Relaxed structures from a DFT study of HCOOH adsorbed on Rh(211) precovered with 1.7 hfac per nm²

They can include metastable forms and reference structures, such as a clean host or a free molecule. Learned potentials proposed many of the starting structures, and made any amorphous part.

A slab (C16F18H5O8Rh120), relaxed in rev-vdW-DF2 with the first 60 atoms held:
167
Lattice="13.4753 0 0 -2.6951 13.2031 0 0 0 27.5" pbc="T T F"
Rh 6.738 0 6
Rh -0.27 1.32 6
Rh 6.199 2.641 6
Rh -0.808 3.961 6
Rh 5.66 5.281 6
Rh -1.347 6.601 6
Rh 5.121 7.922 6
Rh -1.887 9.242 6
Rh 4.582 10.562 6
Rh -2.426 11.883 6
Rh 2.156 0.44 6.778
Rh 8.624 1.76 6.778
Rh 1.617 3.081 6.778
Rh 8.085 4.401 6.778
Rh 1.078 5.721 6.778
Rh 7.546 7.042 6.778
Rh 0.539 8.362 6.778
Rh 7.007 9.682 6.778
Rh 0 11.002 6.778
Rh 6.468 12.323 6.778
Rh 11.05 0.88 7.556
Rh 4.043 2.2 7.556
Rh 10.511 3.521 7.556
Rh 3.504 4.841 7.556
Rh 9.972 6.161 7.556
Rh 2.965 7.482 7.556
Rh 9.433 8.802 7.556
Rh 2.426 10.122 7.556
Rh 8.894 11.443 7.556
Rh 1.887 12.763 7.556
Rh 0 0 8.334
Rh 6.468 1.32 8.334
Rh -0.539 2.641 8.334
Rh 5.929 3.961 8.334
Rh -1.078 5.281 8.334
Rh 5.39 6.601 8.334
Rh -1.617 7.922 8.334
Rh 4.851 9.242 8.334
Rh -2.156 10.562 8.334
Rh 4.312 11.883 8.334
Rh 8.894 0.44 9.112
Rh 1.887 1.76 9.112
Rh 8.355 3.081 9.112
Rh 1.347 4.401 9.112
Rh 7.816 5.721 9.112
Rh 0.808 7.042 9.112
Rh 7.277 8.362 9.112
Rh 0.27 9.682 9.112
Rh 6.738 11.002 9.112
Rh -0.269 12.323 9.112
Rh 4.312 0.88 9.89
Rh 10.78 2.2 9.89
Rh 3.773 3.521 9.89
Rh 10.241 4.841 9.89
Rh 3.234 6.161 9.89
Rh 9.702 7.482 9.89
Rh 2.695 8.802 9.89
Rh 9.163 10.122 9.89
Rh 2.156 11.443 9.89
Rh 8.624 12.763 9.89
Rh 12.649 3.958 10.646
Rh 5.634 5.276 10.645
Rh 5.101 7.923 10.644
Rh 11.031 11.883 10.648
Rh 13.186 1.315 10.652
Rh 6.179 2.632 10.652
Rh 12.108 6.599 10.651
Rh 11.561 9.238 10.652
Rh 4.561 10.564 10.654
Rh 4.014 13.198 10.662
Rh 2.133 0.443 11.424
Rh 8.601 1.756 11.389
Rh 1.591 3.072 11.414
Rh 8.057 4.397 11.4
Rh 1.063 5.715 11.387
Rh 7.52 7.035 11.4
Rh 0.514 8.361 11.395
Rh 6.99 9.679 11.387
Rh -0.026 11.001 11.401
Rh 6.441 12.323 11.399
Rh 11.052 0.894 12.224
Rh 4.041 2.188 12.195
Rh 10.514 3.531 12.18
Rh 3.511 4.847 12.219
Rh 9.976 6.163 12.205
Rh 2.968 7.484 12.176
Rh 9.426 8.796 12.241
Rh 2.429 10.129 12.216
Rh 8.896 11.438 12.192
Rh 1.891 12.75 12.252
Rh 0.008 0.002 13.016
Rh 6.477 1.317 13.03
Rh -0.541 2.651 13.003
Rh 5.939 3.96 13.011
Rh -1.064 5.282 13.011
Rh 5.386 6.611 13.003
Rh -1.605 7.916 13.025
Rh 4.866 9.254 13.009
Rh 11.311 10.559 13.015
Rh 4.323 11.888 13.034
Rh 8.896 0.455 13.701
Rh 1.861 1.777 13.747
Rh 8.325 3.065 13.682
Rh 1.364 4.431 13.689
Rh 7.772 5.728 13.687
Rh 0.777 7.029 13.678
Rh 7.257 8.358 13.688
Rh 0.224 9.679 13.688
Rh 6.718 11.005 13.684
Rh -0.301 12.287 13.687
Rh 3.784 3.527 14.442
Rh 8.582 12.755 14.417
Rh 4.251 0.866 14.519
Rh 10.75 2.2 14.486
Rh 10.192 4.815 14.461
Rh 3.204 6.178 14.467
Rh 9.679 7.475 14.46
Rh 2.656 8.778 14.456
Rh 9.122 10.105 14.453
Rh 2.103 11.412 14.482
O 1.358 1.643 15.807
O 11.253 2.929 16.292
C 11.037 4.243 16.305
O 3.74 6.881 16.273
C 3.499 8.185 16.302
C 4.42 1.888 16.433
O 4.042 3.154 16.386
F 5.857 8.565 16.414
O 9.118 10.861 16.439
C 3.491 0.762 16.548
F -0.069 4.477 16.488
C 2.102 8.63 16.502
C 2.06 0.934 16.563
F 6.717 2.535 16.576
C 9.649 4.682 16.574
F -1.226 6.327 16.579
O 9.566 7.112 16.555
O 1.888 11.038 16.554
F 4.577 10.312 16.688
H 8.999 3.844 16.845
F 6.756 5.735 16.845
H 1.454 7.793 16.794
C 12.235 5.01 16.894
C 9.125 5.955 16.901
C 4.668 8.98 16.903
F 6.257 0.439 17.016
C 1.691 9.901 17.044
C 5.789 1.706 17.111
H 1.168 13.104 17.11
F -1.394 11.993 17.239
H 9.482 8.566 17.367
C 1.265 0.107 17.6
C 9.351 10.512 17.607
F -0.022 0.479 17.657
C 7.796 5.947 17.691
O 9.56 9.31 18.05
F -0.399 9.403 18.055
F 12.199 4.925 18.249
F 4.698 8.792 18.248
F 7.599 7.126 18.311
C 0.857 9.837 18.343
F 5.696 2.005 18.43
H 9.394 11.274 18.399
F 7.772 4.972 18.624
F 1.796 0.211 18.835
F 0.769 11.034 18.941
F 1.399 8.963 19.218

A slab (C16F18H5O8Rh120), relaxed in rev-vdW-DF2 with the first 60 atoms held:
167
Lattice="13.4753 0 0 -2.6951 13.2031 0 0 0 27.5" pbc="T T F"
Rh 6.738 0 6
Rh -0.27 1.32 6
Rh 6.199 2.641 6
Rh -0.808 3.961 6
Rh 5.66 5.281 6
Rh -1.347 6.601 6
Rh 5.121 7.922 6
Rh -1.887 9.242 6
Rh 4.582 10.562 6
Rh -2.426 11.883 6
Rh 2.156 0.44 6.778
Rh 8.624 1.76 6.778
Rh 1.617 3.081 6.778
Rh 8.085 4.401 6.778
Rh 1.078 5.721 6.778
Rh 7.546 7.042 6.778
Rh 0.539 8.362 6.778
Rh 7.007 9.682 6.778
Rh 0 11.002 6.778
Rh 6.468 12.323 6.778
Rh 11.05 0.88 7.556
Rh 4.043 2.2 7.556
Rh 10.511 3.521 7.556
Rh 3.504 4.841 7.556
Rh 9.972 6.161 7.556
Rh 2.965 7.482 7.556
Rh 9.433 8.802 7.556
Rh 2.426 10.122 7.556
Rh 8.894 11.443 7.556
Rh 1.887 12.763 7.556
Rh 0 0 8.334
Rh 6.468 1.32 8.334
Rh -0.539 2.641 8.334
Rh 5.929 3.961 8.334
Rh -1.078 5.281 8.334
Rh 5.39 6.601 8.334
Rh -1.617 7.922 8.334
Rh 4.851 9.242 8.334
Rh -2.156 10.562 8.334
Rh 4.312 11.883 8.334
Rh 8.894 0.44 9.112
Rh 1.887 1.76 9.112
Rh 8.355 3.081 9.112
Rh 1.347 4.401 9.112
Rh 7.816 5.721 9.112
Rh 0.808 7.042 9.112
Rh 7.277 8.362 9.112
Rh 0.27 9.682 9.112
Rh 6.738 11.002 9.112
Rh -0.269 12.323 9.112
Rh 4.312 0.88 9.89
Rh 10.78 2.2 9.89
Rh 3.773 3.521 9.89
Rh 10.241 4.841 9.89
Rh 3.234 6.161 9.89
Rh 9.702 7.482 9.89
Rh 2.695 8.802 9.89
Rh 9.163 10.122 9.89
Rh 2.156 11.443 9.89
Rh 8.624 12.763 9.89
Rh 12.649 3.958 10.646
Rh 5.634 5.276 10.645
Rh 5.101 7.923 10.645
Rh 11.031 11.883 10.648
Rh 13.186 1.315 10.652
Rh 6.179 2.632 10.652
Rh 12.108 6.599 10.652
Rh 11.561 9.238 10.652
Rh 4.561 10.564 10.654
Rh 4.014 13.198 10.663
Rh 2.134 0.443 11.424
Rh 8.601 1.756 11.389
Rh 1.591 3.072 11.415
Rh 8.057 4.397 11.401
Rh 1.063 5.715 11.387
Rh 7.52 7.036 11.4
Rh 0.514 8.361 11.395
Rh 6.99 9.679 11.388
Rh -0.026 11.001 11.401
Rh 6.441 12.323 11.399
Rh 11.052 0.894 12.224
Rh 4.041 2.188 12.195
Rh 10.514 3.531 12.181
Rh 3.511 4.847 12.219
Rh 9.977 6.163 12.205
Rh 2.968 7.484 12.176
Rh 9.426 8.797 12.241
Rh 2.429 10.129 12.216
Rh 8.896 11.438 12.192
Rh 1.892 12.751 12.252
Rh 0.008 0.002 13.017
Rh 6.478 1.317 13.03
Rh -0.541 2.651 13.003
Rh 5.94 3.961 13.011
Rh -1.064 5.282 13.011
Rh 5.386 6.612 13.003
Rh -1.605 7.916 13.025
Rh 4.866 9.254 13.009
Rh 11.311 10.559 13.015
Rh 4.323 11.888 13.035
Rh 8.896 0.455 13.702
Rh 1.862 1.777 13.748
Rh 8.326 3.066 13.682
Rh 1.364 4.43 13.689
Rh 7.772 5.728 13.687
Rh 0.778 7.029 13.678
Rh 7.257 8.358 13.689
Rh 0.224 9.679 13.688
Rh 6.718 11.005 13.684
Rh -0.301 12.287 13.687
Rh 3.785 3.527 14.442
Rh 8.582 12.755 14.417
Rh 4.251 0.866 14.519
Rh 10.75 2.201 14.486
Rh 10.193 4.815 14.461
Rh 3.204 6.177 14.467
Rh 9.68 7.476 14.46
Rh 2.655 8.778 14.456
Rh 9.123 10.105 14.453
Rh 2.102 11.411 14.482
O 1.361 1.643 15.808
O 11.255 2.93 16.292
C 11.04 4.244 16.305
O 3.737 6.88 16.274
C 3.496 8.184 16.304
C 4.426 1.889 16.432
O 4.049 3.155 16.385
F 5.854 8.568 16.415
O 9.126 10.866 16.436
C 3.494 0.764 16.547
F -0.065 4.474 16.484
C 2.098 8.629 16.502
C 2.064 0.941 16.569
F 6.723 2.533 16.573
C 9.654 4.684 16.576
F -1.218 6.326 16.575
O 9.574 7.115 16.556
O 1.883 11.037 16.554
F 4.57 10.312 16.698
H 9.004 3.848 16.849
F 6.762 5.737 16.843
H 1.451 7.792 16.793
C 12.241 5.009 16.891
C 9.131 5.959 16.901
C 4.663 8.979 16.907
F 6.26 0.437 17.012
C 1.684 9.899 17.042
C 5.795 1.705 17.108
H 1.171 13.107 17.112
F -1.405 12.016 17.271
H 9.48 8.569 17.364
C 1.272 0.133 17.622
C 9.353 10.515 17.605
F -0.01 0.518 17.691
C 7.8 5.953 17.689
O 9.555 9.312 18.048
F -0.414 9.408 18.04
F 12.207 4.925 18.247
F 7.601 7.133 18.305
F 4.696 8.784 18.251
C 0.843 9.835 18.336
F 5.703 2.004 18.427
H 9.397 11.278 18.398
F 7.776 4.98 18.625
F 1.818 0.241 18.85
F 0.759 11.029 18.939
F 1.376 8.954 19.21

A slab (C16F18H5O8Rh120), relaxed in rev-vdW-DF2 with the first 60 atoms held:
167
Lattice="13.4753 0 0 -2.6951 13.2031 0 0 0 27.5" pbc="T T F"
Rh 6.738 0 6
Rh -0.27 1.32 6
Rh 6.199 2.641 6
Rh -0.808 3.961 6
Rh 5.66 5.281 6
Rh -1.347 6.601 6
Rh 5.121 7.922 6
Rh -1.887 9.242 6
Rh 4.582 10.562 6
Rh -2.426 11.883 6
Rh 2.156 0.44 6.778
Rh 8.624 1.76 6.778
Rh 1.617 3.081 6.778
Rh 8.085 4.401 6.778
Rh 1.078 5.721 6.778
Rh 7.546 7.042 6.778
Rh 0.539 8.362 6.778
Rh 7.007 9.682 6.778
Rh 0 11.002 6.778
Rh 6.468 12.323 6.778
Rh 11.05 0.88 7.556
Rh 4.043 2.2 7.556
Rh 10.511 3.521 7.556
Rh 3.504 4.841 7.556
Rh 9.972 6.161 7.556
Rh 2.965 7.482 7.556
Rh 9.433 8.802 7.556
Rh 2.426 10.122 7.556
Rh 8.894 11.443 7.556
Rh 1.887 12.763 7.556
Rh 0 0 8.334
Rh 6.468 1.32 8.334
Rh -0.539 2.641 8.334
Rh 5.929 3.961 8.334
Rh -1.078 5.281 8.334
Rh 5.39 6.601 8.334
Rh -1.617 7.922 8.334
Rh 4.851 9.242 8.334
Rh -2.156 10.562 8.334
Rh 4.312 11.883 8.334
Rh 8.894 0.44 9.112
Rh 1.887 1.76 9.112
Rh 8.355 3.081 9.112
Rh 1.347 4.401 9.112
Rh 7.816 5.721 9.112
Rh 0.808 7.042 9.112
Rh 7.277 8.362 9.112
Rh 0.27 9.682 9.112
Rh 6.738 11.002 9.112
Rh -0.269 12.323 9.112
Rh 4.312 0.88 9.89
Rh 10.78 2.2 9.89
Rh 3.773 3.521 9.89
Rh 10.241 4.841 9.89
Rh 3.234 6.161 9.89
Rh 9.702 7.482 9.89
Rh 2.695 8.802 9.89
Rh 9.163 10.122 9.89
Rh 2.156 11.443 9.89
Rh 8.624 12.763 9.89
Rh 6.183 2.636 10.647
Rh 12.109 6.601 10.648
Rh 13.186 1.313 10.651
Rh 12.639 3.956 10.651
Rh 5.641 5.278 10.651
Rh 5.093 7.916 10.654
Rh 11.57 9.241 10.652
Rh 4.56 10.56 10.65
Rh 11.024 11.878 10.657
Rh 4.024 13.195 10.653
Rh 2.133 0.435 11.391
Rh 8.6 1.748 11.423
Rh 1.589 3.076 11.399
Rh 8.071 4.393 11.392
Rh 1.048 5.709 11.398
Rh 7.521 7.037 11.395
Rh 0.523 8.355 11.394
Rh 6.982 9.678 11.398
Rh -0.023 11 11.399
Rh 6.447 12.324 11.422
Rh 11.044 0.871 12.197
Rh 4.045 2.207 12.177
Rh 10.508 3.534 12.229
Rh 3.506 4.841 12.206
Rh 9.971 6.169 12.183
Rh 2.966 7.46 12.239
Rh 9.43 8.802 12.204
Rh 2.434 10.109 12.204
Rh 8.902 11.432 12.24
Rh 1.893 12.777 12.211
Rh 6.468 1.326 13.012
Rh -0.535 2.641 13.012
Rh 5.936 3.957 13.009
Rh 12.381 5.293 13.021
Rh 5.404 6.594 13.03
Rh -1.598 7.937 13.012
Rh 4.854 9.234 13.016
Rh -2.141 10.574 13.023
Rh 4.324 11.881 13.021
Rh -2.685 13.201 13.023
Rh 1.85 1.74 13.678
Rh 8.355 3.107 13.692
Rh 1.297 4.41 13.686
Rh 7.787 5.712 13.682
Rh 0.79 7.042 13.691
Rh 7.251 8.348 13.689
Rh 0.26 9.686 13.692
Rh 6.718 10.964 13.685
Rh -0.263 12.334 13.7
Rh 8.873 0.444 13.764
Rh 10.79 2.212 14.44
Rh 2.113 11.432 14.416
Rh 4.275 0.871 14.482
Rh 3.701 3.483 14.454
Rh 10.204 4.867 14.489
Rh 3.2 6.138 14.465
Rh 9.72 7.491 14.483
Rh 2.666 8.815 14.464
Rh 9.119 10.085 14.463
Rh 8.587 12.75 14.502
O 8.397 0.154 15.838
H 0.739 8.009 15.888
O 4.686 1.576 16.319
C 4.467 2.886 16.324
C 10.699 7.783 16.329
C 11.375 0.647 16.434
O 10.847 1.857 16.402
O 10.12 5.44 16.42
H 11.73 7.417 16.396
F 0.074 1.627 16.534
F 6.827 3.18 16.49
C 3.074 3.347 16.517
O 2.938 5.774 16.512
C 9.711 6.694 16.481
O 9.595 9.913 16.5
C 6.457 12.625 16.521
F 5.599 4.989 16.574
O 2.829 8.843 16.569
C 7.899 12.626 16.552
H 2.412 2.517 16.782
F 7.509 7.667 16.833
F 10.745 12.667 16.84
C 5.646 3.68 16.905
C 2.597 4.631 16.936
O 0.755 7.996 16.907
C 10.472 9.102 16.882
C 12.787 0.631 17.045
H 8.368 11.8 17.095
F 6.209 10.349 17.191
F 0.257 4.826 17.297
C 1.919 8.437 17.307
F 4.427 11.614 17.295
C 8.484 6.916 17.405
F -1.049 10.305 17.485
C 5.757 11.602 17.452
F 7.952 5.748 17.776
C 1.433 4.657 17.954
C 11.386 9.609 18.019
F 5.623 3.602 18.261
F 12.714 0.825 18.384
H 2.042 8.435 18.399
F 8.864 7.574 18.54
F 1.349 3.523 18.674
F -1.579 8.59 18.74
F 6.039 11.878 18.747
F 1.58 5.688 18.815
F 10.719 10.425 18.848

A slab (C16F18H5O8Rh120), relaxed in rev-vdW-DF2 with the first 60 atoms held:
167
Lattice="13.4753 0 0 -2.6951 13.2031 0 0 0 27.5" pbc="T T F"
Rh 6.738 0 6
Rh -0.27 1.32 6
Rh 6.199 2.641 6
Rh -0.808 3.961 6
Rh 5.66 5.281 6
Rh -1.347 6.601 6
Rh 5.121 7.922 6
Rh -1.887 9.242 6
Rh 4.582 10.562 6
Rh -2.426 11.883 6
Rh 2.156 0.44 6.778
Rh 8.624 1.76 6.778
Rh 1.617 3.081 6.778
Rh 8.085 4.401 6.778
Rh 1.078 5.721 6.778
Rh 7.546 7.042 6.778
Rh 0.539 8.362 6.778
Rh 7.007 9.682 6.778
Rh 0 11.002 6.778
Rh 6.468 12.323 6.778
Rh 11.05 0.88 7.556
Rh 4.043 2.2 7.556
Rh 10.511 3.521 7.556
Rh 3.504 4.841 7.556
Rh 9.972 6.161 7.556
Rh 2.965 7.482 7.556
Rh 9.433 8.802 7.556
Rh 2.426 10.122 7.556
Rh 8.894 11.443 7.556
Rh 1.887 12.763 7.556
Rh 0 0 8.334
Rh 6.468 1.32 8.334
Rh -0.539 2.641 8.334
Rh 5.929 3.961 8.334
Rh -1.078 5.281 8.334
Rh 5.39 6.601 8.334
Rh -1.617 7.922 8.334
Rh 4.851 9.242 8.334
Rh -2.156 10.562 8.334
Rh 4.312 11.883 8.334
Rh 8.894 0.44 9.112
Rh 1.887 1.76 9.112
Rh 8.355 3.081 9.112
Rh 1.347 4.401 9.112
Rh 7.816 5.721 9.112
Rh 0.808 7.042 9.112
Rh 7.277 8.362 9.112
Rh 0.27 9.682 9.112
Rh 6.738 11.002 9.112
Rh -0.269 12.323 9.112
Rh 4.312 0.88 9.89
Rh 10.78 2.2 9.89
Rh 3.773 3.521 9.89
Rh 10.241 4.841 9.89
Rh 3.234 6.161 9.89
Rh 9.702 7.482 9.89
Rh 2.695 8.802 9.89
Rh 9.163 10.122 9.89
Rh 2.156 11.443 9.89
Rh 8.624 12.763 9.89
Rh 5.642 5.276 10.646
Rh 12.104 6.597 10.645
Rh 11.572 9.24 10.648
Rh 4.558 10.556 10.649
Rh 13.176 1.315 10.663
Rh 6.185 2.637 10.65
Rh 12.646 3.953 10.653
Rh 5.093 7.916 10.653
Rh 11.03 11.88 10.653
Rh 4.02 13.197 10.651
Rh 2.126 0.439 11.399
Rh 8.595 1.757 11.426
Rh 1.593 3.076 11.396
Rh 8.069 4.387 11.418
Rh 1.05 5.708 11.397
Rh 7.527 7.031 11.394
Rh 0.514 8.357 11.397
Rh 6.985 9.678 11.394
Rh -0.015 11.003 11.393
Rh 6.442 12.317 11.4
Rh 4.038 2.214 12.181
Rh 10.511 3.506 12.195
Rh 3.5 4.844 12.192
Rh 9.989 6.164 12.22
Rh 2.963 7.466 12.238
Rh 9.44 8.801 12.175
Rh 2.426 10.113 12.202
Rh 8.902 11.447 12.217
Rh 1.886 12.783 12.212
Rh 11.049 0.863 12.251
Rh 6.459 1.317 13.014
Rh -0.522 2.643 13.03
Rh 5.939 3.974 12.993
Rh -1.072 5.285 13.013
Rh 5.405 6.6 13.015
Rh -1.604 7.925 13.017
Rh 4.862 9.237 13.024
Rh -2.134 10.572 13.009
Rh 4.3 11.873 13.02
Rh -2.693 13.196 13.031
Rh 8.86 0.398 13.687
Rh 1.859 1.752 13.696
Rh 1.331 4.394 13.692
Rh 7.836 5.742 13.689
Rh 0.789 7.033 13.692
Rh 7.249 8.345 13.68
Rh 0.252 9.69 13.687
Rh 6.691 10.995 13.687
Rh -0.267 12.344 13.697
Rh 8.329 3.081 13.764
Rh 10.243 4.839 14.443
Rh 2.104 11.437 14.414
Rh 4.278 0.885 14.493
Rh 10.725 2.177 14.512
Rh 3.785 3.535 14.485
Rh 3.188 6.138 14.456
Rh 9.672 7.49 14.464
Rh 2.643 8.807 14.464
Rh 9.129 10.09 14.453
Rh 8.571 12.725 14.482
O 7.857 2.869 15.841
H 5.989 3.585 16.146
H 0.992 7.402 16.098
C 4.948 3.915 16.221
O 10.216 8.183 16.27
C 9.97 9.486 16.302
O 4.538 1.543 16.369
C 10.909 3.203 16.419
O 10.506 4.46 16.385
O 3.876 6.082 16.421
C 10.008 2.05 16.535
C 4.044 2.777 16.458
F -0.283 3.856 16.492
F -1.147 9.811 16.509
C 8.569 9.917 16.5
C 8.588 2.256 16.649
O 2.74 8.957 16.566
F 11.085 11.604 16.633
O 8.36 12.327 16.552
C 4.807 5.278 16.683
H 7.928 9.072 16.783
C 11.13 10.286 16.918
F 12.74 1.759 16.96
F 7.164 5.554 17.029
C 8.126 11.183 17.017
H 10.406 1.211 17.111
C 12.29 3.03 17.062
O 1.072 7.504 17.099
F 1.966 1.925 17.222
C 2.036 8.339 17.378
C 2.903 2.859 17.472
F 2.306 4.071 17.493
F 7.484 0.39 17.598
C 5.95 5.847 17.558
F 5.862 7.183 17.68
F 5.918 10.817 17.798
C 7.866 1.659 17.882
F 6.776 2.372 18.205
C 7.173 11.115 18.23
F 11.091 10.164 18.271
F 12.232 3.337 18.381
H 2.192 8.474 18.459
F 3.39 2.629 18.718
F 5.896 5.303 18.796
F 7.131 12.28 18.893
F 8.68 1.63 18.955
F 7.548 10.147 19.094

A slab (C15F18H3O6Rh120), relaxed in rev-vdW-DF2 with the first 60 atoms held:
162
Lattice="13.4753 0 0 -2.6951 13.2031 0 0 0 27.5" pbc="T T F"
Rh 6.738 0 6
Rh -0.27 1.32 6
Rh 6.199 2.641 6
Rh -0.808 3.961 6
Rh 5.66 5.281 6
Rh -1.347 6.601 6
Rh 5.121 7.922 6
Rh -1.887 9.242 6
Rh 4.582 10.562 6
Rh -2.426 11.883 6
Rh 2.156 0.44 6.778
Rh 8.624 1.76 6.778
Rh 1.617 3.081 6.778
Rh 8.085 4.401 6.778
Rh 1.078 5.721 6.778
Rh 7.546 7.042 6.778
Rh 0.539 8.362 6.778
Rh 7.007 9.682 6.778
Rh 0 11.002 6.778
Rh 6.468 12.323 6.778
Rh 11.05 0.88 7.556
Rh 4.043 2.2 7.556
Rh 10.511 3.521 7.556
Rh 3.504 4.841 7.556
Rh 9.972 6.161 7.556
Rh 2.965 7.482 7.556
Rh 9.433 8.802 7.556
Rh 2.426 10.122 7.556
Rh 8.894 11.443 7.556
Rh 1.887 12.763 7.556
Rh 0 0 8.334
Rh 6.468 1.32 8.334
Rh -0.539 2.641 8.334
Rh 5.929 3.961 8.334
Rh -1.078 5.281 8.334
Rh 5.39 6.601 8.334
Rh -1.617 7.922 8.334
Rh 4.851 9.242 8.334
Rh -2.156 10.562 8.334
Rh 4.312 11.883 8.334
Rh 8.894 0.44 9.112
Rh 1.887 1.76 9.112
Rh 8.355 3.081 9.112
Rh 1.347 4.401 9.112
Rh 7.816 5.721 9.112
Rh 0.808 7.042 9.112
Rh 7.277 8.362 9.112
Rh 0.27 9.682 9.112
Rh 6.738 11.002 9.112
Rh -0.269 12.323 9.112
Rh 4.312 0.88 9.89
Rh 10.78 2.2 9.89
Rh 3.773 3.521 9.89
Rh 10.241 4.841 9.89
Rh 3.234 6.161 9.89
Rh 9.702 7.482 9.89
Rh 2.695 8.802 9.89
Rh 9.163 10.122 9.89
Rh 2.156 11.443 9.89
Rh 8.624 12.763 9.89
Rh 12.65 3.958 10.647
Rh 5.633 5.274 10.646
Rh 5.1 7.922 10.646
Rh 11.031 11.881 10.649
Rh 13.187 1.313 10.653
Rh 6.178 2.632 10.653
Rh 12.11 6.599 10.652
Rh 11.563 9.239 10.653
Rh 4.561 10.563 10.654
Rh 4.014 13.198 10.663
Rh 2.132 0.44 11.424
Rh 8.599 1.756 11.392
Rh 1.591 3.071 11.415
Rh 8.056 4.395 11.401
Rh 1.065 5.715 11.387
Rh 7.516 7.032 11.4
Rh 0.515 8.361 11.395
Rh 6.989 9.677 11.387
Rh -0.027 10.999 11.401
Rh 6.441 12.324 11.398
Rh 11.05 0.906 12.212
Rh 4.04 2.185 12.196
Rh 10.512 3.529 12.178
Rh 3.511 4.843 12.22
Rh 9.977 6.155 12.206
Rh 2.967 7.483 12.178
Rh 9.434 8.77 12.214
Rh 2.429 10.125 12.218
Rh 8.894 11.442 12.183
Rh 1.89 12.747 12.251
Rh 0 0.001 13.022
Rh 6.477 1.314 13.032
Rh 12.932 2.65 13.005
Rh 5.94 3.96 13.014
Rh -1.062 5.28 13.011
Rh 5.385 6.609 13.005
Rh -1.607 7.914 13.028
Rh 4.867 9.254 13.006
Rh 11.303 10.556 13.023
Rh 4.325 11.888 13.033
Rh 8.905 0.45 13.703
Rh 1.859 1.775 13.745
Rh 8.325 3.063 13.683
Rh 1.361 4.428 13.689
Rh 7.776 5.732 13.689
Rh 0.778 7.031 13.679
Rh 7.263 8.367 13.691
Rh 0.224 9.676 13.691
Rh 6.727 11.003 13.688
Rh -0.303 12.283 13.688
Rh 3.782 3.522 14.444
Rh 9.104 10.129 14.418
Rh 8.586 12.732 14.422
Rh 4.247 0.861 14.517
Rh 10.748 2.199 14.489
Rh 10.186 4.815 14.458
Rh 3.194 6.174 14.465
Rh 9.675 7.485 14.464
Rh 2.661 8.776 14.464
Rh 2.112 11.409 14.477
O 1.349 1.623 15.804
O 11.157 2.919 16.322
C 10.956 4.233 16.336
O 3.697 6.837 16.288
C 3.505 8.149 16.313
C 4.383 1.889 16.446
O 3.983 3.147 16.391
F 5.877 8.416 16.401
C 3.48 0.745 16.548
C 2.045 0.871 16.526
F -0.151 4.479 16.502
C 9.572 4.715 16.515
O 9.45 7.142 16.509
C 2.131 8.653 16.513
F 6.666 2.58 16.578
F 12.148 6.315 16.648
F 4.68 10.232 16.64
O 1.982 11.063 16.555
H 8.893 3.898 16.786
H 1.448 7.847 16.815
C 12.153 4.991 16.934
C 4.715 8.902 16.889
F 6.25 0.475 17.016
C 9.121 6.012 16.953
C 5.759 1.732 17.118
C 1.794 9.942 17.077
F -1.25 11.85 17.1
H 1.172 13.087 17.099
F 13.408 0.191 17.422
F 6.836 5.633 17.434
C -1.449 13.145 17.475
C 8.001 6.008 18.023
F 4.745 8.743 18.235
F 12.131 4.873 18.285
F -0.164 9.393 18.297
F 5.664 2.027 18.436
C 1.078 9.916 18.448
F 7.833 7.217 18.569
F 1.662 0.075 18.751
F 8.27 5.122 19.007
F 0.969 11.142 18.978
F 1.754 9.133 19.315
